Relaxed crystal structures

In4SbAs3 (P-43m), relaxed in r2SCAN+rVV10:
{"group": "P-43m", "cell": {"a": 6.195}, "sites": [["In", "4e", 0.2582, 0.2582, 0.2582], ["Sb", "1a", 0, 0, 0], ["As", "3c", 0, 0.5, 0.5]]}

Li3Au2In3 (R3m), relaxed in r2SCAN+rVV10:
{"group": "R3m", "cell": {"a": 4.631, "c": 22.889}, "sites": [["Li", "3a", 0, 0, 0], ["Li", "3a", 0, 0, 0.1218], ["Li", "3a", 0, 0, 0.4953], ["Au", "3a", 0, 0, 0.2458], ["Au", "3a", 0, 0, 0.7455], ["In", "3a", 0, 0, 0.3762], ["In", "3a", 0, 0, 0.6219], ["In", "3a", 0, 0, 0.8662]]}

LiIn (Fd-3m), relaxed in r2SCAN+rVV10:
{"group": "Fd-3m", "origin": 1, "cell": {"a": 6.794}, "sites": [["In", "8a", 0, 0, 0], ["Li", "8b", 0.5, 0.5, 0.5]]}

CaPt2In7 (I4/mmm), relaxed in r2SCAN+rVV10:
{"group": "I4/mmm", "cell": {"a": 4.596, "c": 21.565}, "sites": [["Ca", "2a", 0, 0, 0], ["Pt", "4e", 0, 0, 0.1749], ["In", "2b", 0, 0, 0.5], ["In", "4d", 0, 0.5, 0.25], ["In", "8g", 0, 0.5, 0.1059]]}

YIn2Sn (P4/mmm), relaxed in r2SCAN+rVV10:
{"group": "P4/mmm", "cell": {"a": 4.529, "c": 4.807}, "sites": [["Y", "1a", 0, 0, 0], ["In", "2e", 0, 0.5, 0.5], ["Sn", "1c", 0.5, 0.5, 0]]}

BaIr2In3 (Cmcm), relaxed in r2SCAN+rVV10:
{"group": "Cmcm", "cell": {"a": 10.973, "b": 8.565, "c": 5.91}, "sites": [["Ba", "4c", 0, 0.1451, 0.25], ["Ir", "8e", 0.2961, 0, 0], ["In", "4c", 0, 0.5447, 0.25], ["In", "8g", 0.1938, 0.7768, 0.25]]}

BaIr2In3 (P6/mmm), relaxed in r2SCAN+rVV10:
{"group": "P6/mmm", "cell": {"a": 6.313, "c": 4.036}, "sites": [["Ba", "1a", 0, 0, 0], ["Ir", "2c", "1/3", "2/3", 0], ["In", "3g", 0.5, 0, 0.5]]}

ScCdIn2 (P4/mmm), relaxed in r2SCAN+rVV10:
{"group": "P4/mmm", "cell": {"a": 4.452, "c": 4.354}, "sites": [["Sc", "1a", 0, 0, 0], ["Cd", "1c", 0.5, 0.5, 0], ["In", "2e", 0, 0.5, 0.5]]}
